Relaxed crystal structures

Rb2UCl4F2 (C2/m), relaxed in r2SCAN+U:
{"group": "C2/m", "cell": {"a": 9.364, "b": 10.413, "c": 7.309, "beta": 132}, "sites": [["Rb", "4g", 0, 0.2824, 0], ["U", "2c", 0, 0, 0.5], ["Cl", "4h", 0, 0.2562, 0.5], ["Cl", "4i", 0.1838, 0, 0.9794], ["F", "4i", 0.2825, 0, 0.6417]]}

UO2Cl2 (Pnma), relaxed in r2SCAN+U:
{"group": "Pnma", "cell": {"a": 5.806, "b": 8.482, "c": 8.791}, "sites": [["U", "4c", 0.0663, 0.25, 0.0691], ["O", "4c", 0.8357, 0.25, 0.2086], ["O", "4c", 0.2967, 0.25, 0.9428], ["Cl", "8d", 0.1849, 0.5577, 0.125]]}

ThUCl8 (I-4), relaxed in r2SCAN+U:
{"group": "I-4", "cell": {"a": 6.445, "c": 12.875}, "sites": [["U", "2a", 0, 0, 0], ["Th", "2d", 0, 0.5, 0.75], ["Cl", "8g", 0.3303, 0.2159, 0.0741], ["Cl", "8g", 0.1634, 0.7832, 0.1732]]}

UNpCl8 (I-4), relaxed in r2SCAN+U:
{"group": "I-4", "cell": {"a": 6.373, "c": 12.749}, "sites": [["U", "2a", 0, 0, 0], ["Np", "2d", 0, 0.5, 0.75], ["Cl", "8g", 0.3329, 0.2171, 0.076], ["Cl", "8g", 0.1701, 0.783, 0.1741]]}

LuUCl8 (I-4), relaxed in r2SCAN+U:
{"group": "I-4", "cell": {"a": 6.259, "c": 12.551}, "sites": [["U", "2a", 0, 0, 0], ["Lu", "2d", 0, 0.5, 0.75], ["Cl", "8g", 0.3252, 0.2184, 0.0715], ["Cl", "8g", 0.168, 0.7876, 0.1752]]}

UPuCl8 (I-4), relaxed in r2SCAN+U:
{"group": "I-4", "cell": {"a": 6.377, "c": 12.723}, "sites": [["U", "2a", 0, 0, 0], ["Pu", "2d", 0, 0.5, 0.75], ["Cl", "8g", 0.3318, 0.2176, 0.0771], ["Cl", "8g", 0.1715, 0.7833, 0.173]]}
